Relaxed surfaces of MgPt2Sn3 (Pn-3m)

Miller indices refer to the conventional cell with roughly a = 6.4 Å. A slab's termination, or an adsorbate's site, needn't be the most stable one. Unless it was free, the lattice is the bulk crystal's, which may come from another functional.

A (111) slab (6 Mg, 12 Pt and 18 Sn atoms), relaxed in r2SCAN:
36
Lattice="8.9952 0 0 4.4976 7.7901 0 0 0 23.5007" pbc="T T F"
Sn 4.498 0.058 7.169
Sn 2.299 3.866 7.169
Sn 6.696 3.866 7.169
Mg 0 0 7.511
Pt 8.995 5.193 8.039
Pt 2.268 1.31 8.185
Pt 6.727 1.31 8.185
Pt 4.498 5.171 8.185
Mg 4.498 2.597 9.028
Sn 8.995 2.656 8.952
Sn 6.798 6.462 8.952
Sn 11.193 6.462 8.952
Mg 8.995 5.193 10.762
Sn 2.228 1.286 10.876
Sn 6.767 1.286 10.876
Sn 4.498 5.217 10.876
Pt 4.498 2.597 11.75
Pt 8.995 2.597 11.75
Pt 6.746 6.492 11.75
Pt 11.244 6.492 11.75
Sn 6.767 3.907 12.624
Sn 11.223 3.907 12.624
Sn 8.995 7.766 12.624
Mg 0 0 12.738
Sn 8.995 2.538 14.549
Mg 4.498 2.597 14.473
Sn 6.695 6.521 14.549
Sn 11.295 6.521 14.549
Pt 4.498 0.022 15.315
Pt 2.268 3.884 15.315
Pt 6.727 3.884 15.315
Pt 0 0 15.462
Mg 8.995 5.193 15.99
Sn 2.299 1.327 16.331
Sn 6.696 1.327 16.331
Sn 4.498 5.135 16.331

A (110) slab (6 Mg, 12 Pt and 18 Sn atoms), relaxed in r2SCAN with the first 12 atoms held:
36
Lattice="6.3606 0 0 0 8.9952 0 0 0 25.564" pbc="T T F"
Pt 1.59 0 11.658
Sn 0 2.249 11.658
Sn 3.18 2.249 11.658
Pt 1.59 4.498 11.658
Sn 0 6.746 11.658
Sn 3.18 6.746 11.658
Mg 0 0 13.906
Sn 3.18 0 13.906
Pt 4.77 2.249 13.906
Sn 0 4.498 13.906
Mg 3.18 4.498 13.906
Pt 4.77 6.746 13.906
Sn 3.219 2.193 7.063
Sn 6.322 2.305 7.063
Sn 6.322 6.69 7.063
Sn 3.219 6.803 7.063
Pt 1.578 0 7.268
Pt 1.602 4.498 7.268
Mg 3.164 0 9.385
Sn 6.328 0 9.371
Pt 4.77 2.249 9.44
Mg 0.016 4.498 9.385
Sn 3.213 4.498 9.371
Pt 4.77 6.746 9.44
Pt 1.633 0 16.149
Sn 0.033 2.175 16.137
Sn 3.148 2.323 16.137
Pt 1.548 4.498 16.149
Sn 3.148 6.673 16.137
Sn 0.033 6.82 16.137
Pt 4.77 2.249 18.222
Pt 4.77 6.746 18.222
Mg 3.228 0 18.296
Mg 6.313 4.498 18.296
Sn 6.318 0 18.573
Sn 3.222 4.498 18.573

A (221) slab (10 Mg, 20 Pt and 30 Sn atoms), relaxed in r2SCAN with the first 20 atoms held:
60
Lattice="8.9952 0 0 4.4976 13.4929 0 0 0 24.921" pbc="T T F"
Pt 4.498 5.247 10.87
Pt 8.995 5.247 10.87
Sn 0 0 11.4
Mg 4.498 0 11.4
Sn 2.249 6.746 11.4
Sn 6.746 6.746 11.4
Pt 2.249 1.499 11.93
Pt 6.746 1.499 11.93
Sn 4.498 2.998 12.46
Mg 8.995 2.998 12.46
Sn 6.746 9.745 12.46
Sn 11.244 9.745 12.46
Pt 4.498 11.244 12.991
Pt 8.995 11.244 12.991
Mg 4.498 5.997 13.521
Sn 8.995 5.997 13.521
Sn 6.746 12.743 13.521
Sn 11.244 12.743 13.521
Pt 6.746 7.496 14.051
Pt 11.244 7.496 14.051
Sn 4.499 1.551 7.193
Mg 8.995 1.545 7.541
Pt 2.248 2.926 7.928
Pt 6.748 2.927 7.927
Sn 8.995 4.54 8.066
Sn 6.687 11.167 8.203
Sn 11.3 11.166 8.198
Mg 4.496 4.44 8.317
Pt 8.994 12.684 8.737
Pt 4.496 12.694 8.846
Sn 4.498 7.53 9.163
Sn 2.311 0.617 9.293
Sn 6.682 0.616 9.291
Mg 8.995 7.487 9.326
Pt 6.737 8.979 9.856
Pt 11.254 8.981 9.857
Sn 8.995 10.481 10.285
Sn 2.202 3.778 10.401
Sn 6.792 3.779 10.399
Mg 4.498 10.439 10.354
Sn 2.19 2.305 14.611
Sn 6.805 2.307 14.611
Sn 4.499 8.939 14.589
Mg 8.995 8.961 14.592
Pt 4.497 3.789 15.05
Pt 8.995 3.819 15.146
Mg 4.498 11.955 15.629
Sn 8.995 11.963 15.677
Sn 2.293 5.271 15.773
Sn 6.701 5.27 15.774
Pt 6.732 13.468 16.096
Pt 11.258 13.469 16.095
Mg 4.498 1.449 16.401
Sn 8.995 1.46 16.72
Sn 6.8 8.168 16.785
Sn 11.194 8.171 16.781
Pt 4.499 9.713 17.102
Pt 8.997 9.723 17.106
Sn 6.7 11.228 17.688
Sn 11.293 11.231 17.689

A (211) slab (8 Mg, 16 Pt and 24 Sn atoms), relaxed in r2SCAN:
48
Lattice="8.9952 0 0 0 11.0169 0 0 0 24.7068" pbc="T T F"
Sn 6.665 9.429 7.127
Sn 2.284 9.475 7.14
Pt 6.886 6.837 7.415
Sn 0.239 7.459 8.402
Pt 8.973 10.195 8.447
Sn 8.964 1.98 8.466
Mg 4.544 7.436 8.509
Pt 4.453 10.13 8.578
Mg 4.475 1.79 8.782
Sn 2.268 5.425 9.519
Sn 6.756 5.414 9.599
Sn 2.156 0.04 9.788
Sn 6.773 0.016 9.756
Pt 2.21 2.746 9.922
Pt 6.746 2.726 9.907
Pt 0.002 6.431 10.946
Pt 4.485 6.444 10.999
Mg 8.964 9.199 10.987
Sn 4.48 3.719 11.123
Mg 8.988 3.685 11.105
Sn 4.453 9.202 11.103
Sn 2.21 7.313 12.211
Sn 6.759 7.318 12.193
Pt 6.706 10.095 12.34
Pt 2.208 10.102 12.367
Sn 2.261 1.863 12.513
Sn 6.707 1.868 12.495
Mg 4.49 5.495 13.601
Sn 8.978 5.462 13.584
Sn 8.951 10.996 13.604
Pt 8.982 2.737 13.708
Mg 4.466 10.998 13.72
Pt 4.5 2.75 13.76
Pt 6.707 6.435 14.785
Pt 2.249 6.455 14.8
Sn 6.653 9.14 14.919
Sn 2.275 9.165 14.95
Sn 2.258 3.767 15.108
Sn 6.766 3.756 15.188
Mg 8.972 7.39 15.924
Pt 8.95 10.068 16.129
Mg 0.046 1.744 16.198
Sn 4.466 7.201 16.241
Sn 4.737 1.722 16.305
Pt 4.476 10.003 16.26
Pt 2.388 2.344 17.291
Sn 6.782 10.723 17.567
Sn 2.167 10.769 17.58
